Relaxed structures from a DFT study of C on Si's site near the interface of SiO2 on 4H-SiC(1-100)

They can include metastable forms and reference structures, such as a clean host or a free molecule. Learned potentials proposed many of the starting structures, and made any amorphous part.

A periodic cell (C81H4O69Si111, charge -1, net moment 1 μB), relaxed in r2SCAN:
265
Lattice="12.3112 0 0 0 10.0772 0 -0.1149 0.7693 25.09" pbc="T T T"
Si 7.608 5.164 0.187
Si 4.515 5.28 0.185
C 7.745 7.07 0.202
C 1.471 7.181 0.238
C 4.592 7.193 0.155
H 3.023 10.03 0.176
Si 1.461 5.29 0.317
Si 10.723 5.143 0.362
C 10.723 7.034 0.386
Si 6.078 2.692 1.148
Si 3.012 2.782 1.132
C 9.127 4.541 1.14
C 6.061 4.578 1.057
Si 3.039 7.763 1.135
Si 6.146 7.773 1.063
Si 12.274 2.649 1.16
Si 9.161 2.696 1.236
C 12.278 4.535 1.172
C 3.018 4.677 1.188
Si 9.188 7.758 1.21
Si 12.26 7.759 1.191
C 3.026 9.631 1.2
C 12.212 9.637 1.194
C 6.149 9.656 1.166
C 9.168 9.653 1.186
Si 1.479 0.195 2.043
Si 4.574 0.204 2.033
C 1.508 2.087 2.027
C 4.534 2.103 2.012
Si 7.642 0.189 2.105
Si 10.7 0.186 2.101
C 7.611 2.087 2.08
C 10.72 2.08 2.072
Si 6.087 5.218 2.89
Si 9.146 5.212 2.933
C 3.033 7.14 2.921
C 6.124 7.118 2.861
C 12.256 7.102 2.943
Si 12.254 5.201 2.95
Si 3.024 5.251 2.956
C 9.168 7.109 2.961
Si 1.489 2.708 3.815
Si 4.55 2.712 3.811
Si 7.624 2.707 3.847
Si 10.713 2.703 3.838
C 1.483 4.596 3.831
C 4.565 4.603 3.816
C 7.611 4.596 3.827
C 10.695 4.59 3.815
Si 1.485 7.749 3.823
Si 7.625 7.734 3.845
Si 10.713 7.732 3.842
Si 4.582 7.753 3.8
C 1.475 9.637 3.815
C 4.574 9.642 3.81
C 7.64 9.623 3.859
C 10.706 9.621 3.853
Si 3.023 0.188 4.7
Si 6.098 0.185 4.732
Si 9.175 0.18 4.748
Si 12.253 0.185 4.718
C 3.019 2.082 4.694
C 6.088 2.083 4.709
C 9.174 2.079 4.724
C 12.255 2.082 4.7
Si 1.471 5.228 5.606
Si 4.558 5.229 5.608
Si 7.612 5.226 5.63
Si 10.695 5.224 5.6
C 1.474 7.123 5.592
C 4.569 7.125 5.588
C 7.612 7.118 5.634
C 10.7 7.115 5.606
Si 3.015 2.711 6.471
Si 6.092 2.712 6.489
Si 9.176 2.703 6.507
Si 12.246 2.708 6.476
C 3.01 4.596 6.473
C 6.075 4.601 6.527
C 9.167 4.592 6.497
C 12.23 4.596 6.476
Si 3.022 7.75 6.475
Si 9.166 7.741 6.513
Si 12.24 7.743 6.487
C 3.018 9.637 6.468
C 6.101 9.628 6.501
C 9.179 9.63 6.513
C 12.247 9.631 6.483
Si 6.072 7.742 6.556
C 1.465 2.081 7.337
C 4.557 2.085 7.33
C 7.634 2.076 7.372
C 10.725 2.086 7.391
Si 1.475 10.267 7.359
Si 4.559 10.267 7.365
Si 7.638 10.257 7.4
Si 10.723 10.264 7.397
C 2.998 7.124 8.23
Si 3.014 5.237 8.261
Si 6.05 5.228 8.342
Si 9.171 5.224 8.287
Si 12.226 5.226 8.258
C 9.165 7.117 8.284
C 12.222 7.118 8.255
C 6.056 7.119 8.382
Si 1.462 2.708 9.106
Si 4.571 2.716 9.098
C 1.447 4.59 9.099
C 7.63 4.582 9.148
Si 1.462 7.745 9.104
C 1.471 9.636 9.125
C 4.563 9.637 9.109
Si 7.636 2.696 9.151
Si 10.733 2.711 9.184
C 4.502 4.611 9.229
C 10.71 4.602 9.203
Si 7.64 7.738 9.219
Si 10.704 7.742 9.182
C 7.653 9.625 9.171
C 10.735 9.632 9.169
Si 4.459 7.743 9.278
C 3.019 2.052 9.879
C 6.088 2.069 10
C 9.188 2.064 10.018
Si 6.092 10.23 10.037
Si 3.034 10.259 9.973
C -0.031 2.1 10.094
Si -0.038 10.274 10.067
Si 9.201 10.261 10.055
C 4.266 5.195 10.679
Si 1.493 5.239 10.855
Si 7.744 5.218 10.897
C 1.521 7.124 10.859
Si 10.769 5.248 11.017
C 7.764 7.104 10.98
C 10.749 7.143 10.984
Si 3.233 7.706 11.436
C 3.093 4.593 11.543
C 5.406 5.62 11.495
Si 3.054 2.712 11.564
Si 6.074 2.729 11.749
C 3.074 9.576 11.723
Si 9.235 2.649 11.792
C 9.228 4.523 11.804
Si 0.014 7.771 11.778
C 6.116 9.542 11.787
C 9.238 9.679 11.844
Si 0.007 2.754 11.914
C 0.005 4.648 11.909
Si 6.175 7.494 11.922
Si 9.231 7.808 11.889
C -0.004 9.631 11.858
C 6.38 4.587 12.019
C 1.637 2.062 12.622
C 4.523 2.083 12.56
C 7.62 2.084 12.632
Si 1.598 10.222 12.641
Si 4.584 10.246 12.619
C 10.764 2.071 12.714
Si 7.634 10.267 12.665
Si 10.787 10.282 12.785
O 3.549 6.968 12.897
O 8.922 4.856 13.221
Si 3.169 5.397 13.215
O -0.035 7.126 13.286
O 9.076 7.55 13.531
Si 7.37 4.403 13.623
Si 0.214 5.537 13.565
O 6.496 7.388 13.57
H 10.683 2.471 13.734
O 2.137 2.577 13.92
O 7.433 2.772 13.93
O 1.757 5.397 14.016
H 4.554 9.824 14.037
Si 3.789 2.829 14.06
O 4.111 4.454 14.176
O 1.745 9.727 14.18
O 7.652 9.685 14.199
Si 7.756 8.06 14.366
O 10.87 9.814 14.362
O 11.59 5.088 14.808
O 6.9 5.06 14.996
O 4.223 2.156 15.443
O 2.889 7.745 15.645
Si 1.828 8.988 15.6
O 0.313 8.494 15.938
Si 11.279 9.411 15.876
O 7.781 7.792 15.969
O 11.106 3.099 16.45
Si 11.407 4.689 16.355
Si 6.197 5.17 16.436
O 5.144 6.408 16.411
O 10.06 8.717 16.65
O 2.345 10.085 16.695
O 11.656 0.624 16.762
Si 4.055 7.531 16.767
Si 4.238 2.87 16.885
O 5.542 3.792 16.974
O 10.124 5.425 17.006
O 3.007 3.907 17.081
O 4.69 9.029 17.056
O 0.481 4.955 17.198
Si 8.615 8.356 17.268
Si 11.788 2.034 17.457
O 7.397 5.343 17.468
O 1.017 2.445 17.735
Si 3.644 10.154 17.667
Si 1.597 3.956 17.847
O 4.213 1.583 17.881
Si 8.872 5.547 18.035
O 7.83 9.625 17.974
O 3.293 7.121 18.153
O 8.835 7.158 18.381
O 11.096 2.107 18.913
O 3.234 9.604 19.142
O 9.018 4.363 19.161
O 1.896 4.351 19.385
Si 3.363 8.022 19.503
Si 8.049 10.21 19.503
O 9.624 9.815 19.637
O 7.924 1.799 19.775
O 4.837 7.774 20.116
Si 8.619 3.253 20.31
O 11.715 8.157 20.33
O 2.107 7.621 20.419
Si 11.331 2.146 20.515
O 7.033 9.324 20.474
Si 10.706 9.376 20.749
Si 1.249 4.344 20.863
O 0.245 3.083 20.984
O 0.426 5.74 21.04
Si 0.642 7.349 21.043
O 9.954 2.768 21.095
Si 6.116 8.074 21.058
O 11.588 10.711 21.051
O 6.939 6.681 21.239
O 7.828 4.189 21.416
O 9.705 8.979 21.947
O 2.458 4.144 21.952
Si 7.813 5.652 22.157
O 9.248 6.438 22.345
O 5.472 8.347 22.512
O 0.635 7.897 22.552
Si 9.379 7.9 23.072
O 2.923 8.972 23.119
Si 2.74 4.508 23.503
Si 1.391 8.79 23.648
Si 4.463 8.927 23.613
O 7.315 5.466 23.704
O 0.743 10.299 23.686
O 4.952 10.493 23.739
O 4.087 5.422 23.761
O 7.624 0.898 23.862
O 10.468 0.87 23.894
O 1.447 5.418 23.906
O 7.994 8.244 23.899
H 10.653 5.497 24.041
O 10.649 8.127 24.058
Si 11.958 1.034 24.569
Si 6.152 1.117 24.565
Si 9.045 1.205 24.611
O 2.85 3.259 24.572
O 5.941 2.728 24.754
O 12.195 2.654 24.765
O 9.051 2.828 24.821

A periodic cell (C81H4O69Si111), relaxed in r2SCAN:
265
Lattice="12.3112 0 0 0 10.0772 0 -0.1149 0.7693 25.09" pbc="T T T"
Si 7.628 5.166 0.186
Si 4.534 5.279 0.177
C 7.765 7.072 0.205
C 1.495 7.183 0.241
C 4.61 7.193 0.155
H 3.04 10.031 0.177
Si 1.485 5.293 0.317
Si 10.754 5.145 0.357
C 10.747 7.037 0.375
Si 6.101 2.694 1.142
Si 3.032 2.784 1.127
C 9.156 4.543 1.134
C 6.08 4.578 1.056
Si 3.061 7.764 1.131
Si 6.167 7.774 1.056
Si 9.188 2.699 1.23
Si 12.301 2.652 1.163
C -0.004 4.538 1.181
C 3.04 4.678 1.19
Si 9.218 7.759 1.2
Si 12.286 7.761 1.186
C 3.048 9.633 1.201
C 12.239 9.64 1.196
C 6.171 9.657 1.163
C 9.196 9.655 1.181
Si 1.504 0.196 2.045
Si 4.597 0.205 2.025
C 1.533 2.089 2.037
C 4.556 2.104 2.01
Si 7.668 0.191 2.093
Si 10.728 0.187 2.097
C 7.637 2.088 2.073
C 10.748 2.082 2.074
Si 6.113 5.219 2.881
Si 9.182 5.214 2.923
C 3.058 7.14 2.921
C 6.152 7.118 2.856
C 12.29 7.103 2.946
Si 12.289 5.202 2.956
Si 3.05 5.253 2.954
C 9.21 7.11 2.951
Si 1.518 2.708 3.823
Si 4.574 2.712 3.804
Si 7.653 2.707 3.835
Si 10.745 2.704 3.836
C 4.589 4.603 3.814
C 7.643 4.595 3.813
C 10.732 4.592 3.819
Si 1.517 7.748 3.827
Si 7.667 7.737 3.814
Si 10.751 7.733 3.839
Si 4.607 7.754 3.786
C 1.504 9.637 3.825
C 4.598 9.643 3.807
C 7.67 9.625 3.85
C 1.519 4.598 3.854
C 10.739 9.622 3.854
Si 3.052 0.187 4.703
Si 6.126 0.189 4.712
Si 9.206 0.182 4.735
Si 12.283 0.185 4.724
C 3.048 2.083 4.708
C 6.113 2.083 4.699
C 9.204 2.08 4.718
C 12.284 2.083 4.713
Si 1.512 5.227 5.633
Si 4.589 5.228 5.594
Si 7.654 5.227 5.601
Si 10.739 5.225 5.598
C 1.514 7.122 5.611
C 4.599 7.125 5.575
C 7.668 7.119 5.592
C 10.748 7.116 5.611
Si 3.045 2.706 6.482
Si 6.122 2.705 6.47
Si 9.21 2.706 6.492
Si 12.275 2.707 6.488
C 3.066 4.596 6.523
C 6.106 4.592 6.494
C 9.206 4.595 6.483
C 12.269 4.597 6.503
Si -0.03 7.742 6.505
Si 3.06 7.743 6.484
Si 6.134 7.746 6.475
Si 9.21 7.743 6.492
C -0.031 9.63 6.499
C 3.049 9.634 6.484
C 6.13 9.635 6.485
C 9.214 9.631 6.504
C 4.587 2.091 7.35
C 1.495 2.079 7.36
C 7.666 2.078 7.352
C 10.749 2.089 7.401
Si 1.506 10.262 7.376
Si 4.589 10.254 7.371
Si 7.673 10.263 7.372
Si 10.75 10.266 7.398
C 6.151 7.116 8.241
Si 3.06 5.228 8.32
Si 6.114 5.231 8.273
Si 9.209 5.226 8.262
Si 12.26 5.225 8.288
C -0.038 7.118 8.292
C 3.056 7.115 8.266
C 9.213 7.12 8.269
Si 1.488 2.692 9.129
Si 4.592 2.724 9.11
Si 7.662 2.701 9.119
C 1.489 4.582 9.148
C 7.657 4.587 9.082
Si 4.622 7.677 9.149
Si 7.678 7.75 9.149
C 4.595 9.577 9.133
C 7.682 9.632 9.143
Si 10.749 2.714 9.192
C 10.724 4.606 9.217
Si 1.514 7.744 9.153
Si 10.731 7.749 9.189
C 1.5 9.628 9.155
C 10.755 9.638 9.178
C 4.606 4.653 9.326
C 3.054 2.033 9.908
C 6.106 2.047 9.942
C 9.192 2.084 10.029
Si 3.064 10.212 10.006
Si 6.123 10.241 9.99
Si 9.214 10.277 10.049
C -0.015 2.095 10.109
Si -0.024 10.27 10.085
Si 7.601 5.238 10.811
Si 1.535 5.24 10.899
C 4.617 5.215 10.92
C 4.66 6.905 10.914
C 1.523 7.124 10.929
C 7.685 7.127 10.927
Si 10.709 5.261 11.025
C 10.714 7.154 11.003
Si 3.079 2.727 11.585
C 3.221 4.654 11.634
Si 6.029 2.693 11.669
C 6.05 4.593 11.714
C 6.12 9.624 11.748
Si 9.189 2.697 11.805
C 9.069 4.571 11.766
Si 3.134 7.647 11.756
Si 6.16 7.728 11.821
Si -0.02 7.763 11.815
C 3.089 9.531 11.776
C 9.211 9.702 11.839
Si -0.007 2.757 11.923
C -0.018 4.647 11.912
Si 9.172 7.82 11.876
C -0.017 9.629 11.885
C 1.643 2.072 12.626
C 4.519 2.064 12.574
C 7.558 2.14 12.603
Si 4.592 10.251 12.639
C 10.732 2.099 12.716
Si 1.587 10.219 12.669
Si 7.62 10.329 12.659
Si 10.757 10.299 12.791
O 8.57 4.988 13.106
O 3.336 6.938 13.238
O -0.034 7.098 13.315
Si 3.092 5.334 13.388
Si 7.013 4.503 13.461
O 6.392 7.466 13.456
O 8.981 7.574 13.511
Si 0.137 5.496 13.592
H 10.674 2.483 13.744
O 7.2 2.886 13.83
O 2.143 2.505 13.945
H 4.622 9.807 14.048
Si 3.788 2.747 14.114
O 1.641 5.209 14.091
O 1.734 9.735 14.21
O 7.586 9.721 14.177
O 4.052 4.373 14.291
Si 7.653 8.09 14.329
O 10.816 9.836 14.364
O 11.45 5.079 14.792
O 6.582 5.151 14.841
O 4.221 2.066 15.488
O 2.795 7.749 15.736
Si 1.765 9.01 15.653
O 7.648 7.818 15.924
O 0.24 8.526 15.944
Si 11.189 9.413 15.889
O 11.04 3.099 16.447
Si 11.362 4.685 16.359
Si 6.104 5.166 16.378
O 5.073 6.415 16.486
O 9.958 8.673 16.599
O 2.281 10.107 16.744
O 11.522 0.615 16.801
Si 3.98 7.534 16.837
Si 4.208 2.837 16.914
O 5.495 3.786 16.964
O 2.963 3.859 17.074
O 0.471 4.935 17.137
O 10.145 5.458 17.071
O 4.621 9.032 17.102
O 7.448 5.259 17.219
Si 8.506 8.35 17.233
Si 11.71 2.036 17.468
O 0.948 2.425 17.719
Si 3.583 10.157 17.723
Si 1.55 3.928 17.835
O 4.173 1.578 17.938
Si 8.812 5.529 17.991
O 7.777 9.636 17.957
O 3.232 7.115 18.22
O 8.676 7.136 18.332
O 11.036 2.147 18.926
O 8.897 4.364 19.137
O 3.174 9.604 19.194
O 1.832 4.336 19.371
Si 8.022 10.205 19.493
Si 3.329 8.025 19.561
O 9.595 9.79 19.614
O 7.897 1.789 19.775
O 4.816 7.784 20.139
Si 8.567 3.253 20.308
O 11.696 8.159 20.349
Si 11.287 2.165 20.527
O 2.089 7.613 20.486
O 7.016 9.319 20.467
Si 10.675 9.378 20.741
Si 1.218 4.341 20.866
O 11.54 0.646 21.042
O 0.212 3.083 21.005
O 9.912 2.798 21.095
O 0.396 5.736 21.055
Si 0.612 7.344 21.074
Si 6.11 8.072 21.061
O 6.934 6.679 21.234
O 7.789 4.186 21.426
O 2.444 4.146 21.943
O 9.677 8.986 21.944
Si 7.803 5.651 22.156
O 9.242 6.434 22.346
O 5.49 8.344 22.525
O 0.613 7.894 22.582
Si 9.376 7.899 23.067
O 2.935 8.963 23.115
Si 2.746 4.508 23.492
Si 1.405 8.79 23.648
Si 4.474 8.928 23.613
O 7.316 5.471 23.709
O 0.769 10.305 23.687
O 4.964 10.495 23.741
O 4.097 5.419 23.756
O 7.646 0.901 23.861
O 10.495 0.874 23.892
O 1.46 5.421 23.908
O 7.999 8.247 23.903
H 10.695 5.494 24.037
O 10.652 8.13 24.048
Si 11.985 1.039 24.567
Si 6.171 1.118 24.558
Si 9.07 1.208 24.603
O 2.861 3.261 24.57
O -0.089 2.658 24.771
O 5.96 2.728 24.751
O 9.079 2.83 24.818

A periodic cell (C81H4O69Si111, charge +1, net moment 1 μB), relaxed in r2SCAN:
265
Lattice="12.3112 0 0 0 10.0772 0 -0.1149 0.7693 25.09" pbc="T T T"
Si 7.628 5.159 0.177
Si 4.534 5.269 0.166
C 7.765 7.064 0.203
C 1.495 7.174 0.239
C 4.61 7.183 0.153
H 3.04 10.019 0.174
Si 10.754 5.136 0.339
Si 1.484 5.284 0.306
C 10.746 7.027 0.371
C 6.081 4.567 1.047
Si 6.167 7.764 1.049
Si 6.102 2.683 1.132
Si 3.031 2.773 1.114
C 9.159 4.533 1.123
Si 3.061 7.752 1.126
Si 12.299 2.643 1.154
Si 9.19 2.689 1.221
C 12.303 4.528 1.169
C 3.039 4.666 1.178
Si 9.218 7.75 1.196
Si 12.286 7.752 1.18
C 3.047 9.62 1.198
C 6.172 9.646 1.159
C 9.197 9.645 1.178
C 12.238 9.63 1.192
Si 1.502 0.185 2.037
Si 4.598 0.193 2.016
C 1.532 2.077 2.027
C 4.556 2.091 2
Si 7.67 0.18 2.085
Si 10.728 0.178 2.092
C 7.639 2.076 2.065
C 10.748 2.073 2.073
Si 3.048 5.239 2.938
Si 6.116 5.206 2.864
Si 9.187 5.203 2.907
Si 12.283 5.192 2.939
C 3.057 7.127 2.919
C 6.153 7.106 2.854
C 12.289 7.092 2.944
C 9.212 7.099 2.95
Si 1.514 2.695 3.808
Si 4.574 2.696 3.788
Si 7.657 2.694 3.821
Si 10.745 2.695 3.832
C 1.51 4.584 3.831
C 4.589 4.587 3.795
C 7.651 4.582 3.793
C 10.731 4.582 3.82
Si 1.516 7.737 3.82
Si 4.607 7.74 3.777
Si 7.667 7.725 3.808
Si 10.752 7.724 3.834
C 1.503 9.624 3.822
C 4.599 9.627 3.804
C 7.673 9.613 3.847
C 10.739 9.613 3.855
Si 3.051 0.169 4.693
Si 6.127 0.171 4.703
Si 9.207 0.173 4.731
Si 12.283 0.176 4.72
C 3.046 2.064 4.692
C 6.117 2.064 4.685
C 9.203 2.071 4.72
C 12.285 2.074 4.714
Si 1.496 5.214 5.597
Si 4.59 5.211 5.565
Si 7.669 5.214 5.569
Si 10.738 5.217 5.598
C 1.512 7.107 5.611
C 4.6 7.108 5.575
C 7.67 7.105 5.595
C 10.749 7.108 5.614
Si 6.126 2.68 6.447
C 6.127 4.571 6.437
Si 3.042 2.681 6.457
Si 9.209 2.698 6.491
Si 12.277 2.699 6.485
C 3.043 4.574 6.46
C 9.204 4.588 6.489
C 12.271 4.589 6.509
Si -0.03 7.735 6.502
Si 3.061 7.725 6.477
Si 6.134 7.728 6.471
Si 9.21 7.737 6.49
C -0.029 9.623 6.502
C 3.045 9.608 6.482
C 6.137 9.61 6.484
C 9.214 9.625 6.508
C 4.588 2.024 7.308
C 1.5 2.071 7.364
C 7.662 2.072 7.359
C 10.75 2.085 7.404
Si 4.591 10.205 7.357
Si 1.508 10.253 7.375
Si 7.673 10.256 7.371
Si 10.752 10.263 7.396
Si 3.023 5.208 8.237
Si 6.142 5.211 8.2
Si 9.206 5.228 8.266
Si 12.261 5.224 8.292
C -0.035 7.117 8.299
C 3.057 7.093 8.28
C 6.15 7.094 8.26
C 9.213 7.121 8.276
C 4.588 4.499 8.905
Si 4.59 2.655 9.047
Si 1.494 2.687 9.132
Si 7.658 2.702 9.124
C 7.641 4.592 9.105
Si 10.751 2.716 9.189
C 1.505 4.58 9.164
C 10.723 4.609 9.222
Si 4.62 7.633 9.17
Si 1.515 7.748 9.154
Si 7.682 7.756 9.153
Si 10.733 7.755 9.19
C 4.598 9.546 9.159
C 1.506 9.629 9.163
C 7.681 9.637 9.152
C 10.758 9.642 9.184
C 3.066 2.037 9.92
C 6.096 2.063 9.962
C 9.191 2.092 10.033
Si 3.066 10.207 10.019
Si 6.127 10.243 10.006
C -0.01 2.101 10.112
Si -0.021 10.276 10.09
Si 9.218 10.285 10.052
Si 7.59 5.283 10.827
Si 1.564 5.276 10.908
C 1.53 7.147 10.939
C 7.694 7.157 10.943
Si 10.717 5.276 11.02
C 10.72 7.168 11.008
C 4.688 6.878 11.068
C 4.683 5.366 11.426
Si 3.115 2.734 11.6
Si 6.006 2.708 11.696
C 3.303 4.7 11.69
Si 9.196 2.712 11.801
C 9.061 4.589 11.773
C 6.004 4.658 11.8
Si 3.103 7.682 11.808
Si -0.021 7.781 11.827
C 3.097 9.55 11.801
C 6.128 9.652 11.773
C 9.22 9.723 11.846
Si 0.001 2.773 11.918
C 0 4.664 11.914
Si 6.203 7.775 11.87
Si 9.19 7.843 11.891
C -0.009 9.647 11.896
C 1.656 2.105 12.628
C 4.524 2.078 12.618
C 7.56 2.169 12.606
C 10.738 2.122 12.718
Si 1.588 10.244 12.688
Si 4.6 10.263 12.674
Si 7.637 10.35 12.672
Si 10.764 10.32 12.802
O 8.601 5.002 13.127
O 3.249 6.979 13.299
O -0.035 7.108 13.323
Si 7.086 4.496 13.549
Si 3.048 5.379 13.496
O 6.421 7.49 13.493
O 9 7.594 13.524
Si 0.101 5.506 13.606
H 10.682 2.509 13.747
O 7.233 2.881 13.859
O 2.136 2.539 13.951
O 1.595 5.201 14.142
H 4.632 9.812 14.08
Si 3.775 2.769 14.154
O 1.743 9.774 14.229
O 7.611 9.751 14.191
O 4.033 4.403 14.336
Si 7.686 8.121 14.363
O 10.814 9.853 14.369
O 11.402 5.084 14.786
O 6.591 5.153 14.888
O 4.219 2.089 15.519
Si 1.765 9.041 15.676
O 2.797 7.782 15.754
O 7.665 7.836 15.947
O 0.241 8.545 15.941
Si 11.19 9.433 15.899
Si 11.333 4.699 16.364
Si 6.09 5.196 16.432
O 11.013 3.115 16.457
O 5.065 6.448 16.485
O 9.964 8.692 16.61
O 11.529 0.64 16.793
O 2.272 10.136 16.767
Si 3.977 7.569 16.863
Si 4.189 2.863 16.95
O 5.475 3.815 16.999
O 2.942 3.886 17.067
O 0.449 4.959 17.121
O 10.116 5.48 17.062
O 4.613 9.066 17.127
O 7.427 5.298 17.273
Si 8.52 8.371 17.264
Si 11.695 2.055 17.477
O 0.932 2.455 17.716
Si 1.528 3.958 17.833
Si 3.568 10.181 17.759
O 4.149 1.607 17.973
Si 8.81 5.55 18.023
O 7.777 9.655 17.966
O 3.229 7.134 18.233
O 8.691 7.158 18.36
O 11.025 2.147 18.933
O 8.912 4.374 19.149
O 3.157 9.616 19.221
O 1.816 4.367 19.364
Si 8.022 10.219 19.507
Si 3.321 8.034 19.583
O 9.595 9.797 19.617
O 7.899 1.8 19.781
O 4.815 7.799 20.144
Si 8.571 3.259 20.319
O 11.692 8.162 20.349
Si 11.286 2.166 20.536
O 2.083 7.607 20.499
O 7.016 9.329 20.475
Si 10.674 9.381 20.745
Si 1.211 4.348 20.866
O 11.54 0.647 21.048
O 0.216 3.081 20.997
O 9.915 2.803 21.108
O 0.381 5.735 21.062
Si 0.601 7.343 21.08
Si 6.113 8.078 21.065
O 6.937 6.684 21.224
O 7.784 4.189 21.426
O 2.445 4.147 21.931
O 9.673 8.988 21.945
Si 7.8 5.655 22.152
O 9.241 6.433 22.345
O 5.496 8.335 22.532
O 0.601 7.892 22.587
Si 9.375 7.897 23.066
O 2.935 8.948 23.111
Si 2.747 4.5 23.48
Si 1.405 8.784 23.645
Si 4.473 8.92 23.611
O 4.098 5.41 23.748
O 7.309 5.471 23.703
O 0.776 10.301 23.688
O 4.959 10.487 23.741
O 7.646 0.89 23.856
O 10.496 0.862 23.887
O 1.46 5.412 23.898
O 7.998 8.243 23.905
H 10.696 5.489 24.019
O 10.65 8.128 24.047
Si 6.171 1.108 24.55
Si 11.985 1.03 24.561
Si 9.071 1.197 24.595
O 2.861 3.252 24.558
O 5.962 2.718 24.744
O -0.093 2.65 24.765
O 9.082 2.819 24.811
